Relaxed structures from a DFT study of gaseous Mo(C2H4)(CO)5; name: pentacarbonyl(ethylene)molybdenum

They can include metastable forms and fragments. An ion may have rearranged or come apart. Learned potentials proposed many of the starting structures.

The neutral form of Mo(C2H4)(CO)5 (7 C, 4 H, 1 Mo and 5 O atoms, singlet), relaxed in ωB97X-D3(BJ):
17
pbc="F F F"
Mo 0.359 0.354 0.13
C -1.637 -0.975 0.058
C -0.81 -1.442 -0.948
H -2.469 -0.304 -0.177
H -1.709 -1.509 1.008
H -0.979 -1.146 -1.986
H -0.22 -2.351 -0.801
C 1.676 -0.257 -1.323
O 2.424 -0.579 -2.122
C 1.744 1.723 0.633
O 2.532 2.503 0.919
C -0.78 1.139 1.649
O -1.393 1.592 2.499
C 1.16 -1.011 1.436
O 1.605 -1.77 2.164
C -0.511 1.654 -1.199
O -0.992 2.379 -1.939

The cation of Mo(C2H4)(CO)5 (7 C, 4 H, 1 Mo and 5 O atoms, charge +1, doublet), relaxed in ωB97X-D3(BJ):
17
pbc="F F F"
Mo -0.49 0.01 -0.126
C 1.851 -0.453 -0.086
C 1.592 0.391 0.975
H 2.273 -0.065 -1.018
H 1.964 -1.531 0.073
H 1.806 1.462 0.901
H 1.498 -0.004 1.992
C -0.947 1.273 1.455
O -1.202 1.961 2.317
C -0.856 -1.681 1.119
O -1.054 -2.574 1.777
C -2.541 0.048 -0.658
O -3.631 0.066 -0.942
C -0.168 -1.254 -1.741
O 0.003 -1.943 -2.622
C -0.142 1.7 -1.377
O 0.043 2.593 -2.039

The anion of Mo(C2H4)(CO)5 (7 C, 4 H, 1 Mo and 5 O atoms, charge -1, doublet), relaxed in ωB97X-D3(BJ):
17
pbc="F F F"
Mo 0.645 0.979 0.508
C -1.596 -2.541 -1.554
C -1.722 -1.639 -0.578
H -1.39 -3.596 -1.339
H -1.664 -2.256 -2.61
H -1.626 -1.912 0.478
H -1.897 -0.578 -0.785
C 1.544 -0.08 -0.977
O 2.06 -0.681 -1.821
C 2.237 1.981 0.966
O 3.193 2.586 1.243
C -0.498 1.882 1.922
O -1.137 2.406 2.735
C 1.017 -0.545 1.797
O 1.232 -1.415 2.532
C -0.014 2.32 -0.867
O -0.383 3.091 -1.651
